Relaxed point defects in PtO (P42/mmc)

Each is one defect in a periodic cell, named by the atoms that it adds and removes. Nearby atoms may have rearranged, and its site needn't be the most stable one. Unless it was free, the lattice is the bulk crystal's, which may come from another functional.

One interstitial B atom (BO32Pt32), relaxed in r2SCAN with the lattice free:
65
Lattice="6.3029 6.2958 5.2763 -6.2385 6.2611 -5.3116 -6.2694 6.2313 5.313" pbc="T T T"
Pt -4.727 6.241 -2.686
Pt -4.686 9.298 -2.745
O -6.27 9.337 -1.391
O -3.191 6.193 -1.32
B -3.481 9.025 -1.299
O -2.337 9.738 -1.194
Pt -0.074 1.575 -0.06
Pt -0.071 4.709 -0.075
Pt -3.136 4.624 -0.025
Pt -6.273 7.782 -0.025
Pt -9.382 10.92 0.003
Pt -6.24 10.92 -0.043
Pt -3.369 7.73 0.104
Pt -2.98 11.109 0.061
O -0.176 3.153 1.181
O -0.018 6.245 1.289
O -6.252 9.368 1.29
O -3.127 9.448 1.333
O 0.028 9.415 1.269
O -9.405 12.499 1.319
O -6.267 12.514 1.292
O -3.172 12.643 1.347
O -0.005 12.582 1.268
O -3.112 6.011 1.43
Pt -1.586 3.1 2.614
Pt 1.591 6.231 2.607
Pt -7.829 9.349 2.6
Pt -4.687 9.405 2.635
Pt -1.542 9.385 2.612
Pt 1.605 9.391 2.571
Pt -7.857 12.509 2.647
Pt -4.722 12.556 2.643
Pt -1.57 12.567 2.619
Pt -4.69 6.148 2.669
Pt -1.549 6.158 2.667
O 0.041 6.212 3.942
O 3.185 6.309 3.93
O -6.288 9.361 3.92
O 0.059 9.363 3.893
O 3.176 9.391 3.876
O -6.279 12.525 3.95
O 0.011 12.521 3.916
O -6.095 15.668 3.928
O -3.128 6.204 4
O -3.103 9.372 3.955
O -3.128 12.524 3.954
O -3.059 15.644 3.958
Pt 0.063 7.786 5.224
Pt 3.148 7.867 5.242
Pt 0.072 10.938 5.211
Pt -3.105 7.807 5.295
Pt -3.107 10.943 5.271
Pt -6.244 14.078 5.268
Pt -3.095 14.076 5.273
Pt -6.18 17.235 5.268
O 0.158 9.357 6.481
O -3.045 9.396 6.602
O 3.178 9.386 6.568
O -3.109 12.506 6.595
O 0.053 12.487 6.578
O -3.095 15.642 6.577
Pt -1.328 9.516 7.817
Pt 1.666 9.376 7.899
Pt -1.521 12.52 7.905
O 0.037 12.522 9.239
